Relaxed structures from a DFT study of the reaction O-H* + Hf(OiPr)4 → O-Hf(OiPr)3* + iPrOH (first ligand exchange) on α-cristobalite SiO2(101) with 4.9 single silanols per nm²

They can include metastable forms and reference structures, such as a clean host or a free molecule. Learned potentials proposed many of the starting structures, and made any amorphous part.

A slab (C12H44HfO68Si32), relaxed in r2SCAN+rVV10 with the first 40 atoms held:
157
Lattice="12.8567 0 0 -2.0524 12.6918 0 0 0 30" pbc="T T F"
H 7.08 2.814 6
H 3.353 5.987 6
H -0.375 9.16 6
H 8.755 12.333 6
H 1.73 0.184 6.474
H 10.859 3.357 6.474
H 7.132 6.53 6.474
H 3.405 9.703 6.474
O 5.86 1.102 7.332
O 2.133 4.275 7.332
O 11.262 7.448 7.332
O 7.535 10.621 7.332
Si 6.589 2.542 7.355
Si 2.862 5.715 7.355
Si -0.866 8.888 7.355
Si 8.264 12.061 7.355
Si 2.254 0.295 7.843
O 9.267 0.518 7.774
Si 11.383 3.467 7.843
O 5.539 3.691 7.774
Si 7.656 6.64 7.843
O 1.812 6.864 7.774
Si 3.929 9.813 7.843
O 10.941 10.037 7.774
O 0 2.816 7.898
O 9.129 5.989 7.898
O 5.402 9.162 7.898
O 1.675 12.335 7.898
Si 5.232 0.017 8.345
O 2.383 1.84 8.29
Si 1.505 3.19 8.345
O 11.512 5.013 8.29
Si 10.634 6.363 8.345
O 7.785 8.186 8.29
Si 6.907 9.536 8.345
O 4.058 11.358 8.29
O 7.806 2.577 8.414
O 4.078 5.75 8.414
O 0.351 8.923 8.414
O 9.481 12.096 8.414
Si 5.38 4.896 8.849
Si 9.106 1.72 8.852
O 10.408 2.675 8.864
O 6.682 5.85 8.862
Si 1.65 8.066 8.853
O 2.954 9.019 8.863
Si 10.775 11.236 8.851
O -0.776 12.189 8.865
O 5.236 0.638 9.831
O 1.534 3.792 9.846
O 10.663 7.009 9.821
O 6.947 10.184 9.819
O 10.529 10.653 10.335
O 8.919 1.155 10.358
O 5.203 4.344 10.354
O 1.458 7.494 10.352
O 9.235 5.314 11.221
O 5.469 8.519 11.205
Si 4.564 0.407 11.281
O 0.076 2.132 11.277
Si 0.88 3.539 11.3
Si 10.001 6.742 11.261
Si 6.27 9.926 11.251
O 1.702 11.701 11.279
O 3.603 1.656 11.615
O -0.13 4.76 11.628
O 8.96 7.925 11.609
O 5.248 11.131 11.581
Si 9.402 1.353 11.891
Si 5.677 4.57 11.884
Si 1.93 7.712 11.887
Si 11.051 10.82 11.859
O -0.341 10.175 12
O 10.862 0.725 12.141
O 7.147 3.953 12.138
O 3.406 7.098 12.123
O 9.509 2.911 12.295
O 5.801 6.135 12.276
O 2.051 9.272 12.274
O -1.676 12.378 12.262
O 5.755 0.412 12.378
Si 12.418 1.07 12.396
Si 8.699 4.304 12.375
O 11.16 6.756 12.387
Si 4.944 7.499 12.356
O 7.418 9.926 12.389
Si 1.167 10.63 12.387
O 2.014 3.535 12.457
Si 8.735 9.056 12.75
Si 5.027 12.263 12.712
O 8.339 0.57 12.835
Si 3.392 2.748 12.799
O 4.62 3.807 12.828
Si -0.371 5.902 12.751
O 0.892 6.906 12.833
O 10.013 10.04 12.832
O 8.928 5.014 13.829
O 5.137 8.24 13.804
O 1.248 11.295 13.839
O -0.224 1.716 13.876
H 4.716 10.498 14.07
O 4.82 11.462 14.139
O 3.208 2.056 14.244
H 9.838 4.98 14.159
O -0.73 5.207 14.182
H 6.038 8.234 14.156
O 8.384 8.335 14.17
H 0.638 1.56 14.282
H 6.497 2.722 14.325
H 8.698 7.431 14.289
H -0.303 4.369 14.387
H 3.991 1.614 14.633
H 1.844 10.954 14.561
H 7.643 12.13 14.833
H 2.524 8.032 15.076
H 0.946 8.843 15.097
H 8.417 1.492 15.317
O 5.753 1.129 15.361
C 6.441 2.385 15.367
H 8.898 11.058 15.473
C 1.747 8.448 15.723
H 6.631 10.048 15.675
C 8.029 11.663 15.741
H 4.646 3.522 15.797
O 2.855 10.581 15.779
C 7.853 2.218 15.905
H 8.384 3.171 15.872
H 6.157 4.375 16.143
C 5.66 3.402 16.18
H 1.334 7.64 16.33
Hf 4.052 12.106 16.299
C 6.965 10.804 16.404
H 8.352 12.452 16.425
C 2.339 9.531 16.607
O 5.854 11.6 16.77
H 7.831 1.878 16.946
H 4.25 8.58 16.871
H 3.392 1.407 17.238
H 5.605 3.082 17.224
H 1.548 9.958 17.239
H 8.321 9.426 17.361
C 3.447 8.987 17.493
H 0.686 12.475 17.52
C 7.493 10.084 17.632
C 3.128 0.681 18.009
O 3.311 12.498 18.029
H 3.07 8.188 18.135
H 6.706 9.486 18.092
H 3.858 9.769 18.137
H 7.846 10.811 18.366
H 2.334 1.107 18.626
C 4.345 0.327 18.85
H 4.732 1.243 19.32
H 1.562 11.099 19.498
C 1.964 12.014 19.942
H 2.862 11.757 20.505
H 1.221 12.418 20.632

A slab (C12H44HfO68Si32), relaxed in r2SCAN+rVV10 with the first 40 atoms held:
157
Lattice="12.8567 0 0 -2.0524 12.6918 0 0 0 30" pbc="T T F"
H 7.08 2.814 6
H 3.353 5.987 6
H -0.375 9.16 6
H 8.755 12.333 6
H 1.73 0.184 6.474
H 10.859 3.357 6.474
H 7.132 6.53 6.474
H 3.405 9.703 6.474
O 5.86 1.102 7.332
O 2.133 4.275 7.332
O 11.262 7.448 7.332
O 7.535 10.621 7.332
Si 6.589 2.542 7.355
Si 2.862 5.715 7.355
Si -0.866 8.888 7.355
Si 8.264 12.061 7.355
Si 2.254 0.295 7.843
O 9.267 0.518 7.774
Si 11.383 3.467 7.843
O 5.539 3.691 7.774
Si 7.656 6.64 7.843
O 1.812 6.864 7.774
Si 3.929 9.813 7.843
O 10.941 10.037 7.774
O 0 2.816 7.898
O 9.129 5.989 7.898
O 5.402 9.162 7.898
O 1.675 12.335 7.898
Si 5.232 0.017 8.345
O 2.383 1.84 8.29
Si 1.505 3.19 8.345
O 11.512 5.013 8.29
Si 10.634 6.363 8.345
O 7.785 8.186 8.29
Si 6.907 9.536 8.345
O 4.058 11.358 8.29
O 7.806 2.577 8.414
O 4.078 5.75 8.414
O 0.351 8.923 8.414
O 9.481 12.096 8.414
Si 5.38 4.896 8.847
Si 9.107 1.72 8.852
O 10.408 2.676 8.864
O 6.682 5.85 8.862
Si 1.65 8.065 8.853
O 2.953 9.02 8.863
Si 10.775 11.236 8.851
O -0.776 12.188 8.865
O 5.238 0.64 9.832
O 1.532 3.799 9.842
O 10.675 7.009 9.819
O 6.923 10.187 9.823
O 5.202 4.332 10.346
O 1.467 7.483 10.348
O 10.525 10.652 10.334
O 8.928 1.154 10.359
O 9.236 5.313 11.206
O 5.473 8.514 11.223
Si 4.572 0.407 11.285
O 0.091 2.123 11.271
Si 0.88 3.539 11.294
Si 10.005 6.739 11.253
Si 6.271 9.921 11.269
O 1.718 11.696 11.277
O 3.599 1.645 11.628
O -0.142 4.749 11.627
O 8.965 7.924 11.59
O 5.249 11.114 11.648
Si 9.417 1.357 11.89
Si 5.682 4.557 11.874
Si 1.939 7.699 11.883
Si 11.056 10.811 11.855
O -0.333 10.168 11.98
O 10.876 0.729 12.145
O 7.154 3.938 12.121
O 3.413 7.085 12.132
O 9.526 2.918 12.289
O 5.812 6.12 12.259
O 2.057 9.261 12.263
O -1.668 12.369 12.261
O 5.766 0.418 12.382
Si 12.435 1.066 12.394
O 2.017 3.547 12.445
Si 8.702 4.303 12.36
O 11.157 6.749 12.387
Si 4.953 7.483 12.367
O 7.437 9.922 12.388
Si 1.174 10.619 12.373
Si -0.372 5.895 12.748
Si 8.748 9.042 12.743
Si 5.038 12.28 12.745
O 8.354 0.583 12.839
Si 3.386 2.751 12.799
O 4.626 3.797 12.82
O 0.894 6.894 12.823
O 10.027 10.026 12.832
O 8.925 5.02 13.814
O 5.156 8.188 13.826
O 1.257 11.27 13.833
O -0.196 1.711 13.873
H 9.834 4.989 14.145
H 6.482 2.645 14.195
O -0.728 5.207 14.183
H 8.695 7.386 14.244
H 6.068 8.213 14.151
O 8.399 8.299 14.151
H 4.655 10.61 14.205
O 4.836 11.565 14.221
H 0.681 1.586 14.258
O 3.182 2.083 14.252
H -0.292 4.375 14.393
H 1.858 10.882 14.533
H 3.98 1.697 14.683
H 2.582 7.933 15.026
H 0.996 8.729 15.029
H 8.299 1.362 15.322
C 6.404 2.42 15.264
O 5.609 1.233 15.381
H 7.457 11.176 15.504
H 4.704 3.724 15.598
H 8.407 3.091 15.672
C 1.8 8.353 15.663
O 2.902 10.49 15.679
C 7.8 2.196 15.82
H 6.28 4.499 15.812
C 5.717 3.576 15.971
H 6.584 9.733 16.048
H 0.436 12.634 16.207
H 1.392 7.552 16.283
Hf 3.811 12.186 16.306
C 7.284 10.513 16.356
C 2.378 9.456 16.528
H 8.229 10.034 16.618
H 4.296 8.532 16.835
H 7.758 1.985 16.893
H 5.669 3.38 17.046
H 1.583 9.897 17.143
H 9.932 0.386 17.157
O 5.477 11.86 17.174
C 2.292 0.014 17.28
H 1.4 0.627 17.424
C 3.481 8.942 17.438
C 6.722 11.298 17.529
H 3.655 1.629 17.625
H 0.031 11.702 17.66
O 2.594 12.54 17.762
C 3.482 0.614 18.014
C 7.665 12.398 17.985
H 3.103 8.152 18.09
H 3.877 9.74 18.071
H 8.608 11.972 18.333
H 6.545 10.61 18.368
H 9.272 0.279 18.798
C 3.253 0.69 19.513
H 2.383 1.309 19.743
H 1.03 12.38 19.914
H 4.125 1.114 20.011

A slab (C12H44HfO68Si32), relaxed in r2SCAN+rVV10 with the first 40 atoms held:
157
Lattice="12.8567 0 0 -2.0524 12.6918 0 0 0 30" pbc="T T F"
H 7.08 2.814 6
H 3.353 5.987 6
H -0.375 9.16 6
H 8.755 12.333 6
H 1.73 0.184 6.474
H 10.859 3.357 6.474
H 7.132 6.53 6.474
H 3.405 9.703 6.474
O 5.86 1.102 7.332
O 2.133 4.275 7.332
O 11.262 7.448 7.332
O 7.535 10.621 7.332
Si 6.589 2.542 7.355
Si 2.862 5.715 7.355
Si -0.866 8.888 7.355
Si 8.264 12.061 7.355
Si 2.254 0.295 7.843
O 9.267 0.518 7.774
Si 11.383 3.467 7.843
O 5.539 3.691 7.774
Si 7.656 6.64 7.843
O 1.812 6.864 7.774
Si 3.929 9.813 7.843
O 10.941 10.037 7.774
O 0 2.816 7.898
O 9.129 5.989 7.898
O 5.402 9.162 7.898
O 1.675 12.335 7.898
Si 5.232 0.017 8.345
O 2.383 1.84 8.29
Si 1.505 3.19 8.345
O 11.512 5.013 8.29
Si 10.634 6.363 8.345
O 7.785 8.186 8.29
Si 6.907 9.536 8.345
O 4.058 11.358 8.29
O 7.806 2.577 8.414
O 4.078 5.75 8.414
O 0.351 8.923 8.414
O 9.481 12.096 8.414
Si 5.38 4.895 8.85
Si 10.773 11.236 8.85
Si 9.106 1.719 8.853
O 10.407 2.676 8.864
O 6.682 5.85 8.863
Si 1.65 8.067 8.856
O 2.955 9.019 8.863
O -0.776 12.187 8.866
O 5.244 0.646 9.829
O 1.53 3.795 9.844
O 10.666 7.001 9.824
O 6.945 10.185 9.818
O 10.507 10.649 10.328
O 8.923 1.153 10.357
O 5.202 4.343 10.356
O 1.467 7.507 10.362
O 9.232 5.307 11.228
O 5.478 8.506 11.203
Si 6.271 9.918 11.25
O 1.71 11.687 11.231
Si 4.565 0.398 11.274
O 0.067 2.135 11.272
Si 0.874 3.54 11.296
Si 10 6.734 11.262
O 3.593 1.636 11.618
O -0.129 4.766 11.628
O 8.96 7.921 11.599
O 5.244 11.116 11.588
Si 11.041 10.815 11.847
Si 9.397 1.345 11.894
Si 5.668 4.558 11.891
Si 1.927 7.727 11.902
O -0.349 10.17 11.958
O 7.14 3.947 12.148
O 10.859 0.724 12.151
O 3.405 7.124 12.154
O -1.681 12.374 12.246
O 9.502 2.904 12.301
O 5.785 6.122 12.289
O 2.034 9.285 12.304
O 5.746 0.396 12.384
Si 12.417 1.068 12.391
O 2.01 3.532 12.449
Si 8.693 4.297 12.381
O 11.156 6.753 12.392
Si 4.952 7.5 12.367
O 7.423 9.922 12.384
Si 1.149 10.648 12.356
Si 8.737 9.047 12.744
Si 5.02 12.248 12.72
O 8.332 0.559 12.828
Si 3.378 2.731 12.798
O 4.612 3.783 12.826
Si -0.371 5.904 12.756
O 0.889 6.914 12.843
O 10.015 10.031 12.831
O 8.923 5.006 13.836
O 5.185 8.247 13.808
O 1.196 11.371 13.78
O -0.207 1.708 13.871
H 6.093 8.214 14.144
H 4.885 10.495 14.101
O 4.803 11.461 14.148
H 0.672 1.578 14.249
O 3.159 2.046 14.241
H 9.834 4.977 14.163
O -0.724 5.205 14.186
O 8.374 8.315 14.155
H 6.391 2.459 14.254
H 8.696 7.413 14.275
H -0.297 4.365 14.385
H 1.751 11.026 14.535
H 3.907 1.567 14.655
H 2.75 8.645 14.953
H 7.502 10.894 14.966
H 8.262 1.235 15.33
C 6.342 2.236 15.327
H 0.365 9.289 15.28
O 5.588 1.027 15.469
H 7.858 12.499 15.617
H 8.338 2.961 15.704
H 4.621 3.504 15.702
O 2.671 10.533 15.735
H 6.185 4.317 15.845
C 7.876 11.431 15.84
C 7.756 2.049 15.85
C 2.437 9.13 15.888
C 5.649 3.385 16.041
H 8.913 11.133 16.006
C 0.955 8.877 16.1
H 0.759 7.804 16.152
Hf 3.897 11.976 16.357
H 6.8 9.017 16.576
H 4.344 8.768 16.83
O 5.677 11.448 16.816
H 7.739 1.823 16.922
C 3.285 8.588 17.022
H 0.621 9.341 17.031
H 5.644 3.208 17.119
H 3.138 7.512 17.134
C 7.021 11.105 17.056
C 7.11 9.633 17.424
H 8.135 9.361 17.682
H 7.37 11.704 17.909
H 3.543 1.679 18.028
H 3.014 9.076 17.963
H 0.534 11.967 17.962
O 3.174 12.314 18.102
H 6.462 9.411 18.273
C 0.993 11.791 18.938
C 3.968 1.444 19.007
H 1.253 10.734 19.009
H 4.875 2.036 19.137
C 2.237 12.653 19.09
H 0.262 12.021 19.715
H 3.252 1.732 19.779
H 2.693 12.444 20.069

A slab (H16O64Si32), relaxed in r2SCAN+rVV10 with the first 40 atoms held:
112
Lattice="12.8567 0 0 -2.0524 12.6918 0 0 0 30" pbc="T T F"
H 7.08 2.814 6
H 3.353 5.987 6
H -0.375 9.16 6
H 8.755 12.333 6
H 1.73 0.184 6.474
H 10.859 3.357 6.474
H 7.132 6.53 6.474
H 3.405 9.703 6.474
O 5.86 1.102 7.332
O 2.133 4.275 7.332
O 11.262 7.448 7.332
O 7.535 10.621 7.332
Si 6.589 2.542 7.355
Si 2.862 5.715 7.355
Si -0.866 8.888 7.355
Si 8.264 12.061 7.355
Si 2.254 0.294 7.843
O 9.266 0.518 7.774
Si 11.383 3.467 7.843
O 5.539 3.691 7.774
Si 7.656 6.64 7.843
O 1.812 6.864 7.774
Si 3.929 9.813 7.843
O 10.942 10.037 7.774
O 0 2.816 7.898
O 9.129 5.989 7.898
O 5.402 9.162 7.898
O 1.675 12.335 7.898
Si 5.232 0.017 8.345
O 2.383 1.84 8.29
Si 1.505 3.19 8.345
O 11.512 5.013 8.29
Si 10.634 6.363 8.345
O 7.785 8.186 8.29
Si 6.907 9.536 8.345
O 4.058 11.358 8.29
O 7.806 2.577 8.414
O 4.078 5.75 8.414
O 0.351 8.923 8.414
O 9.48 12.096 8.414
Si 10.777 11.239 8.845
Si 9.108 1.72 8.85
O 10.408 2.676 8.863
Si 5.377 4.893 8.857
O 6.68 5.847 8.864
Si 1.647 8.065 8.852
O 2.953 9.017 8.866
O -0.773 12.189 8.865
O 5.272 0.62 9.843
O 1.548 3.84 9.818
O 10.643 7.006 9.825
O 6.939 10.157 9.832
O 8.939 1.136 10.347
O 10.549 10.663 10.333
O 5.182 4.331 10.36
O 1.416 7.51 10.352
O 0.142 2.128 11.207
Si 4.642 0.365 11.303
Si 0.895 3.56 11.26
O 9.217 5.344 11.262
Si 10.002 6.76 11.283
O 5.486 8.508 11.28
Si 6.298 9.909 11.288
O 1.797 11.644 11.297
O 3.624 1.572 11.64
O -0.147 4.738 11.615
O 5.284 11.126 11.618
O 8.992 7.963 11.651
Si 11.087 10.848 11.844
Si 9.452 1.362 11.867
Si 5.677 4.516 11.894
Si 1.932 7.653 11.878
O 3.41 7.029 12.012
O -0.31 10.173 11.983
O 10.923 0.743 12.104
O 7.151 3.893 12.091
O 9.553 2.926 12.236
O -1.601 12.407 12.235
Si 12.476 1.095 12.348
O 5.78 6.073 12.314
O 2.049 9.203 12.345
O 5.801 0.365 12.433
O 2.059 3.574 12.383
Si 8.689 4.286 12.375
O 11.19 6.758 12.38
Si 4.93 7.442 12.374
O 7.456 9.92 12.413
Si 1.204 10.581 12.36
O 8.415 0.581 12.833
Si 3.376 2.715 12.76
O 4.645 3.71 12.847
Si -0.373 5.869 12.755
O 0.916 6.845 12.841
Si 8.8 9.096 12.8
O 10.057 10.11 12.838
Si 5.112 12.252 12.768
O -0.159 1.781 13.811
O 1.323 11.324 13.809
O 8.83 4.919 13.86
O 5.112 8.047 13.869
H 4.905 8.975 14.025
H 0.75 1.761 14.144
O 3.011 2.007 14.183
H 9.723 5.075 14.193
O -0.724 5.158 14.175
O 4.961 11.498 14.207
H -0.418 4.254 14.304
O 8.689 8.465 14.282
H 3.42 1.152 14.357
H 8.026 7.785 14.432
H 1.227 10.783 14.596
H 5.64 11.683 14.858

A slab (C9H36HfO67Si32), relaxed in r2SCAN+rVV10 with the first 40 atoms held:
145
Lattice="12.8567 0 0 -2.0524 12.6918 0 0 0 30" pbc="T T F"
H 7.08 2.814 6
H 3.353 5.987 6
H -0.375 9.16 6
H 8.755 12.333 6
H 1.73 0.184 6.474
H 10.859 3.357 6.474
H 7.132 6.53 6.474
H 3.405 9.703 6.474
O 5.86 1.102 7.332
O 2.133 4.275 7.332
O 11.262 7.448 7.332
O 7.535 10.621 7.332
Si 6.589 2.542 7.355
Si 2.862 5.715 7.355
Si -0.866 8.888 7.355
Si 8.264 12.061 7.355
Si 2.254 0.295 7.843
O 9.267 0.518 7.774
Si 11.383 3.467 7.843
O 5.539 3.691 7.774
Si 7.656 6.64 7.843
O 1.812 6.864 7.774
Si 3.929 9.813 7.843
O 10.941 10.037 7.774
O 0 2.816 7.898
O 9.129 5.989 7.898
O 5.402 9.162 7.898
O 1.675 12.335 7.898
Si 5.232 0.017 8.345
O 2.383 1.84 8.29
Si 1.505 3.19 8.345
O 11.512 5.013 8.29
Si 10.634 6.363 8.345
O 7.785 8.186 8.29
Si 6.907 9.536 8.345
O 4.058 11.358 8.29
O 7.806 2.577 8.414
O 4.078 5.75 8.414
O 0.351 8.923 8.414
O 9.481 12.096 8.414
Si 9.106 1.719 8.853
O 10.407 2.676 8.864
Si 5.379 4.892 8.85
O 6.68 5.85 8.863
Si 1.651 8.063 8.852
O 2.952 9.021 8.863
Si 10.78 11.237 8.853
O -0.776 12.195 8.863
O 5.223 0.683 9.814
O 1.519 3.831 9.824
O 10.652 7.001 9.826
O 6.919 10.189 9.822
O 5.206 4.31 10.347
O 1.471 7.462 10.34
O 10.588 10.658 10.349
O 8.926 1.144 10.356
O 5.464 8.534 11.236
O 1.72 11.728 11.233
Si 4.546 0.456 11.259
O 0.049 2.188 11.252
Si 0.843 3.601 11.265
O 9.193 5.356 11.263
Si 9.982 6.771 11.27
Si 6.256 9.944 11.266
O 3.549 1.669 11.627
O -0.169 4.82 11.588
O 8.969 7.985 11.598
O 5.235 11.147 11.624
Si 9.403 1.361 11.89
Si 5.671 4.543 11.88
Si 1.942 7.707 11.873
Si 11.081 10.871 11.879
O 3.411 7.094 12.147
O -0.31 10.253 12.117
O 10.867 0.749 12.16
O 7.135 3.924 12.163
O 5.803 6.114 12.225
O 2.064 9.277 12.193
O -1.662 12.442 12.237
O 5.748 0.49 12.348
O 9.512 2.927 12.263
Si 12.419 1.126 12.384
O 1.99 3.627 12.401
Si 8.682 4.305 12.393
O 11.141 6.797 12.4
Si 4.959 7.48 12.368
O 7.421 9.971 12.388
Si 1.24 10.659 12.369
Si -0.386 5.94 12.741
Si 8.745 9.111 12.743
Si 4.996 12.312 12.713
O 8.34 0.58 12.839
Si 3.328 2.795 12.783
O 4.605 3.792 12.831
O 0.884 6.936 12.83
O 10.019 10.101 12.834
O 5.199 8.146 13.835
O 1.549 11.291 13.798
O -0.197 1.784 13.855
O 8.917 4.966 13.866
H 6.115 8.151 14.148
H 0.708 1.741 14.195
O 3.018 2.151 14.228
H 9.832 4.946 14.181
O -0.732 5.22 14.163
O 8.387 8.397 14.165
O 4.59 11.647 14.164
H -0.289 4.389 14.361
H 8.793 7.544 14.352
H 4.944 10.795 14.458
H 6.594 2.035 14.587
H 3.776 1.774 14.751
H -1.027 12 14.926
H 2.977 7.959 15.252
Hf 2.514 11.784 15.447
O 5.064 1.015 15.492
H 4.945 3.671 15.486
C 6.184 1.897 15.598
H -0.981 10.358 15.577
H 1.497 8.745 15.84
C -1.212 11.397 15.819
H 7.586 0.324 16.111
C 5.719 3.244 16.122
H 6.557 3.943 16.148
C 2.425 8.256 16.146
H 10.585 11.469 16.069
O 3.593 10.357 16.221
H 1.625 1.289 16.454
C 7.249 1.288 16.493
H 8.116 1.949 16.554
H 5.141 8.207 16.575
O 1.016 11.756 16.626
H 2.163 7.357 16.708
C 3.278 9.196 16.985
C -0.347 11.892 16.967
H 5.32 3.136 17.133
C 1.42 0.651 17.317
C 4.569 8.545 17.442
H 6.852 1.148 17.501
H 0.377 0.782 17.609
H 2.703 9.516 17.865
H -0.528 11.266 17.851
H 5.176 9.253 18.008
H 2.058 0.978 18.139
H 4.362 7.681 18.076

A slab (C9H36HfO67Si32), relaxed in r2SCAN+rVV10 with the first 40 atoms held:
145
Lattice="12.8567 0 0 -2.0524 12.6918 0 0 0 30" pbc="T T F"
H 7.08 2.814 6
H 3.353 5.987 6
H -0.375 9.16 6
H 8.755 12.333 6
H 1.73 0.184 6.474
H 10.859 3.357 6.474
H 7.132 6.53 6.474
H 3.405 9.703 6.474
O 5.86 1.102 7.332
O 2.133 4.275 7.332
O 11.262 7.448 7.332
O 7.535 10.621 7.332
Si 6.589 2.542 7.355
Si 2.862 5.715 7.355
Si -0.866 8.888 7.355
Si 8.264 12.061 7.355
Si 2.254 0.295 7.843
O 9.267 0.518 7.774
Si 11.383 3.467 7.843
O 5.539 3.691 7.774
Si 7.656 6.64 7.843
O 1.812 6.864 7.774
Si 3.929 9.813 7.843
O 10.941 10.037 7.774
O 0 2.816 7.898
O 9.129 5.989 7.898
O 5.402 9.162 7.898
O 1.675 12.335 7.898
Si 5.232 0.017 8.345
O 2.383 1.84 8.29
Si 1.505 3.19 8.345
O 11.512 5.013 8.29
Si 10.634 6.363 8.345
O 7.785 8.186 8.29
Si 6.907 9.536 8.345
O 4.058 11.358 8.29
O 7.806 2.577 8.414
O 4.078 5.75 8.414
O 0.351 8.923 8.414
O 9.481 12.096 8.414
Si 9.106 1.719 8.853
O 10.407 2.676 8.865
Si 5.38 4.893 8.85
O 6.68 5.85 8.863
Si 1.651 8.063 8.851
O 2.952 9.021 8.863
Si 10.781 11.238 8.853
O -0.776 12.195 8.863
O 5.228 0.69 9.811
O 1.518 3.825 9.827
O 10.65 6.998 9.828
O 6.924 10.187 9.821
O 5.206 4.317 10.349
O 1.471 7.458 10.338
O 8.92 1.141 10.354
O 10.587 10.663 10.35
O 5.477 8.52 11.231
O 1.722 11.72 11.2
Si 4.546 0.449 11.253
O 0.048 2.18 11.258
Si 0.844 3.592 11.269
O 9.201 5.347 11.27
Si 9.986 6.764 11.274
Si 6.261 9.934 11.264
O 3.549 1.656 11.636
O -0.167 4.812 11.595
O 8.97 7.975 11.607
O 5.232 11.129 11.619
Si 9.398 1.348 11.889
Si 5.673 4.541 11.883
Si 1.944 7.703 11.869
Si 11.084 10.869 11.88
O 3.415 7.093 12.144
O -0.306 10.252 12.11
O 10.863 0.734 12.15
O 7.137 3.92 12.159
O 5.804 6.108 12.246
O 2.067 9.274 12.184
O 5.746 0.47 12.347
O 9.508 2.912 12.268
Si 1.246 10.659 12.346
O -1.663 12.437 12.255
Si 12.412 1.119 12.388
O 1.99 3.614 12.406
Si 8.685 4.294 12.397
O 11.147 6.795 12.402
Si 4.961 7.478 12.369
O 7.425 9.967 12.388
Si -0.381 5.936 12.744
Si 8.749 9.107 12.747
Si 4.994 12.292 12.709
O 8.337 0.561 12.836
Si 3.33 2.787 12.789
O 4.607 3.785 12.828
O 0.889 6.933 12.829
O 10.026 10.093 12.835
O 5.196 8.164 13.831
O 1.569 11.309 13.762
O -0.225 1.781 13.86
O 8.915 4.948 13.873
H 0.665 1.714 14.233
O 3.032 2.15 14.238
H 9.829 4.929 14.191
O -0.724 5.222 14.168
H 6.106 8.142 14.159
O 8.386 8.405 14.172
O 4.591 11.612 14.158
H -0.283 4.389 14.366
H 8.816 7.57 14.384
H 4.926 10.738 14.401
H 6.585 2.125 14.487
H 3.803 1.812 14.767
H -0.623 12.374 15.03
H 2.955 8.054 15.206
Hf 2.497 11.861 15.414
O 5.137 1.064 15.472
C 6.24 1.97 15.52
H 4.95 3.711 15.496
H 1.418 8.793 15.704
H -0.817 10.022 15.691
H 7.713 0.434 15.934
C 5.774 3.303 16.082
H 6.594 4.024 16.06
C 2.328 8.307 16.064
H 10.551 10.887 16.094
C -0.532 12.12 16.098
C 7.374 1.386 16.343
O 3.431 10.428 16.326
C -1.243 10.799 16.33
H 8.222 2.073 16.353
O 0.849 11.978 16.394
H 2.039 7.382 16.568
H -0.106 0.723 16.681
H 1.497 1.484 16.744
H 5.009 8.304 16.68
C 0.945 0.56 16.929
C 3.094 9.224 17.006
H 5.44 3.178 17.114
H 7.047 1.229 17.374
H -1.138 10.491 17.372
C 4.367 8.578 17.52
H 2.45 9.487 17.857
H 1.022 0.322 17.992
H 4.137 7.673 18.087
H 4.911 9.265 18.168
